Relaxed structures: Pmc21 AlInN2(110) [wurtzite (10-10)] on Pmn21 AgCd2GaS4(110)

2 cells of AlInN2(110) on 1 of AgCd2GaS4(110), with [1-10] along [001]; the film is strained by −0.4% and −0.6% in the plane and +0.5% along its normal. The learned potential PET-MAD placed the film on the substrate, for up to three pairs of terminations. DFT then relaxed up to 6 Å on each side of the interface, with the rest of the substrate held and the rest of the film rigid, and the same atoms of each slab alone.

The interface (10 Ag, 28 Al, 20 Cd, 10 Ga, 28 In, 56 N and 40 S atoms), relaxed in r2SCAN+rVV10:
192
Lattice="6.6091 0 0 0 10.6688 0 0 0 60.48" pbc="T T F"
S 2.608 1.434 7.709
S 5.817 4.287 8.163
Ag 0.316 2.09 8.277
Cd 3.55 3.474 8.666
S 2.611 8.671 8.907
Ga 3.265 0.118 9.398
S 5.586 0.179 9.411
Cd 0.244 8.737 9.537
Ga 6.561 4.816 10.193
S 2.227 4.896 10.254
S 5.804 6.901 10.795
Cd 3.289 7.12 10.762
S 2.552 0.924 11.444
Cd 0.01 1.098 11.556
S 5.823 3.457 11.894
Ag 3.278 3.331 11.978
Ag 0.008 7.913 12.947
S 2.542 7.794 13.088
Cd 3.335 10.179 13.386
S 5.872 10.296 13.495
Cd 0.03 4.174 14.176
S 2.567 4.301 14.274
Ga 3.316 6.408 14.721
S 5.591 6.4 14.731
Ga 0.011 0.412 15.502
S 2.287 0.42 15.492
S 5.872 2.519 15.949
Cd 3.335 2.646 16.047
S 2.567 7.193 16.727
Cd 0.03 7.31 16.837
S 5.847 9.694 17.135
Ag 3.312 9.575 17.275
Ag 0.008 3.448 18.21
S 2.542 3.329 18.351
Cd 3.335 5.713 18.649
S 5.872 5.83 18.759
Cd 0.03 10.377 19.439
S 2.567 10.504 19.537
Ga 3.316 1.943 19.984
S 5.591 1.935 19.994
Ga 0.011 6.615 20.765
S 2.287 6.623 20.755
S 5.872 8.722 21.212
Cd 3.335 8.849 21.31
S 2.567 2.727 21.99
Cd 0.03 2.844 22.1
S 5.847 5.229 22.398
Ag 3.312 5.11 22.538
Ag 0.008 9.651 23.474
S 2.542 9.532 23.614
Cd 3.335 1.248 23.912
S 5.872 1.365 24.022
Cd 0.03 5.912 24.702
S 2.567 6.039 24.8
Ga 3.316 8.146 25.247
S 5.591 8.138 25.257
Ga 0.011 2.149 26.028
S 2.287 2.157 26.018
S 5.872 4.256 26.475
Cd 3.335 4.383 26.573
S 2.567 8.931 27.254
Cd 0.03 9.047 27.363
S 5.847 0.763 27.661
Ag 3.312 0.644 27.802
Ag 6.567 5.135 28.791
S 2.507 5.07 28.865
Cd 3.281 7.513 29.268
S 5.829 7.587 29.262
Cd 0.029 1.595 29.924
S 2.552 1.339 30.066
Ga 3.249 3.49 30.326
S 5.478 3.749 30.653
Ga 6.428 8.659 31.189
S 2.134 8.359 31.444
S 5.678 0.038 31.606
S 2.123 3.905 32.235
Cd 3.138 0.065 32.28
Cd 6.404 5.104 32.589
S 5.444 7.436 32.816
Ag 2.651 6.371 32.873
N 2.793 10.578 34.523
In 2.853 3.264 34.578
In 2.821 8.438 34.643
N 6.382 4.914 34.803
Al 6.131 8.501 34.841
N 6.385 10.27 34.776
N 2.798 5.36 34.883
Al 6.207 3.16 35.128
Al 1.214 0.416 35.498
In 4.635 0.383 35.54
N 1.159 2.312 35.491
N 1.04 7.657 35.526
N 4.576 2.579 35.72
Al 1.202 5.799 35.677
In 4.66 5.839 35.681
N 4.585 7.979 35.805
N 1.177 10.666 37.447
In 1.277 3.114 37.537
N 1.129 5.287 37.526
In 1.209 8.501 37.502
Al 4.569 3.138 37.609
Al 4.57 8.507 37.618
N 4.726 10.374 37.619
N 4.736 5.001 37.659
N 6.087 2.353 38.382
N 6.069 7.686 38.409
In 2.977 0.456 38.525
Al 6.211 0.472 38.454
In 2.969 5.817 38.528
Al 6.194 5.808 38.505
N 3.043 2.634 38.609
N 3.009 7.989 38.599
N 6.148 5.303 40.34
N 6.148 10.637 40.34
In 6.223 3.129 40.38
Al 2.976 3.167 40.446
Al 2.976 8.502 40.446
In 6.223 8.463 40.38
N 3.092 5.043 40.518
N 3.092 10.377 40.518
N 4.454 2.353 41.276
N 4.454 7.688 41.276
In 1.339 0.49 41.418
Al 4.586 0.477 41.351
In 1.339 5.824 41.418
Al 4.586 5.812 41.351
N 1.419 2.665 41.458
N 1.419 8 41.458
N 4.525 5.303 43.211
N 4.525 10.637 43.211
In 4.599 3.129 43.25
Al 1.352 3.167 43.316
Al 1.352 8.502 43.316
In 4.599 8.463 43.25
N 1.469 5.043 43.388
N 1.469 10.377 43.388
N 2.83 2.353 44.147
N 2.83 7.688 44.147
Al 2.962 0.477 44.222
Al 2.962 5.812 44.222
In 6.324 0.49 44.288
N 6.405 2.665 44.329
In 6.324 5.824 44.288
N 6.405 8 44.329
In 2.976 3.129 46.12
N 2.901 5.303 46.081
In 2.976 8.463 46.12
N 2.901 10.637 46.081
Al 6.338 3.167 46.187
Al 6.338 8.502 46.187
N 6.455 5.043 46.259
N 6.455 10.377 46.259
N 1.207 2.353 47.017
N 1.207 7.688 47.017
Al 1.339 0.477 47.092
Al 1.339 5.812 47.092
In 4.701 0.49 47.158
N 4.781 2.665 47.199
In 4.701 5.824 47.158
N 4.781 8 47.199
N 1.273 5.297 48.944
N 1.273 10.631 48.944
In 1.345 3.117 49.013
In 1.345 8.451 49.013
Al 4.728 3.146 49.056
N 4.838 5.028 49.131
Al 4.728 8.481 49.056
N 4.838 10.362 49.131
Al 6.336 0.494 49.915
N 6.194 2.357 49.906
Al 6.336 5.828 49.915
N 6.194 7.692 49.906
In 3.065 0.48 49.976
N 3.172 2.65 50.043
In 3.065 5.814 49.976
N 3.172 7.984 50.043
N 6.29 5.261 51.786
N 6.29 10.595 51.786
Al 3.119 3.103 51.968
In 6.294 3.102 51.964
N 3.217 4.991 52.033
Al 3.119 8.438 51.968
In 6.294 8.436 51.964
N 3.217 10.325 52.033
Al 4.717 0.595 52.463
Al 4.717 5.929 52.463
In 1.469 0.573 52.76
N 4.556 2.316 52.785
N 1.538 2.613 52.782
In 1.469 5.907 52.76
N 4.556 7.651 52.785
N 1.538 7.947 52.782

The strained slab of Pmc21 AlInN2(110) [wurtzite (10-10)] alone (28 Al, 28 In and 56 N atoms), relaxed in r2SCAN+rVV10:
112
Lattice="6.6091 0 0 0 10.6688 0 0 0 32" pbc="T T F"
In 2.842 3.243 6.996
N 6.374 4.977 6.968
N 2.783 5.285 6.989
In 2.842 8.578 6.996
N 6.374 10.312 6.967
N 2.783 10.62 6.989
Al 6.206 3.26 7.303
Al 6.206 8.594 7.303
N 1.101 2.32 7.738
N 1.101 7.655 7.738
Al 1.197 0.433 7.791
In 4.64 0.439 7.798
Al 1.197 5.767 7.791
In 4.64 5.773 7.798
N 4.628 2.596 7.983
N 4.628 7.931 7.983
N 1.142 5.314 9.723
N 1.142 10.648 9.723
In 1.245 3.148 9.785
In 1.246 8.482 9.785
Al 4.582 3.158 9.85
N 4.736 5.017 9.864
Al 4.582 8.492 9.85
N 4.736 10.352 9.864
N 6.081 2.35 10.631
N 6.081 7.685 10.631
In 2.975 0.458 10.746
Al 6.199 0.469 10.711
In 2.975 5.792 10.746
Al 6.199 5.803 10.711
N 3.037 2.638 10.83
N 3.037 7.972 10.83
In 6.222 3.129 12.611
N 6.148 5.303 12.572
In 6.222 8.463 12.611
N 6.148 10.638 12.572
Al 2.975 3.167 12.678
N 3.092 5.043 12.75
Al 2.975 8.502 12.678
N 3.092 10.377 12.75
N 4.454 2.354 13.508
N 4.454 7.688 13.508
In 1.338 0.49 13.65
Al 4.586 0.478 13.583
In 1.338 5.824 13.65
Al 4.586 5.812 13.583
N 1.419 2.666 13.69
N 1.419 8 13.69
N 4.525 5.303 15.443
N 4.525 10.638 15.443
In 4.599 3.129 15.482
Al 1.352 3.167 15.548
Al 1.352 8.502 15.548
In 4.599 8.463 15.482
N 1.469 5.043 15.62
N 1.469 10.377 15.62
N 2.83 2.354 16.378
N 2.83 7.688 16.378
Al 2.962 0.478 16.453
In 6.324 0.49 16.52
Al 2.962 5.812 16.453
In 6.324 5.824 16.52
N 6.404 2.666 16.561
N 6.404 8 16.561
N 2.901 5.303 18.313
N 2.901 10.638 18.313
In 2.975 3.129 18.352
Al 6.338 3.167 18.419
In 2.975 8.463 18.352
Al 6.338 8.502 18.419
N 6.454 5.043 18.491
N 6.454 10.377 18.491
N 1.207 2.354 19.249
N 1.207 7.688 19.249
Al 1.339 0.478 19.324
Al 1.339 5.812 19.324
In 4.701 0.49 19.39
N 4.781 2.666 19.431
In 4.701 5.824 19.39
N 4.781 8 19.431
In 1.345 3.117 21.245
N 1.273 5.297 21.176
In 1.345 8.451 21.245
N 1.273 10.631 21.176
Al 4.728 3.147 21.288
Al 4.728 8.481 21.288
N 4.838 5.028 21.363
N 4.838 10.363 21.363
Al 6.336 0.494 22.146
N 6.194 2.357 22.138
Al 6.336 5.828 22.146
N 6.194 7.692 22.138
In 3.065 0.48 22.208
In 3.065 5.815 22.208
N 3.172 2.65 22.275
N 3.172 7.984 22.275
N 6.29 5.261 24.018
N 6.29 10.595 24.018
Al 3.119 3.104 24.199
In 6.294 3.102 24.196
Al 3.119 8.438 24.199
In 6.294 8.437 24.196
N 3.217 4.991 24.264
N 3.217 10.325 24.264
Al 4.717 0.595 24.694
Al 4.717 5.93 24.694
In 1.469 0.573 24.991
N 4.556 2.316 25.017
N 1.537 2.613 25.014
In 1.469 5.907 24.991
N 4.556 7.651 25.017
N 1.537 7.948 25.014
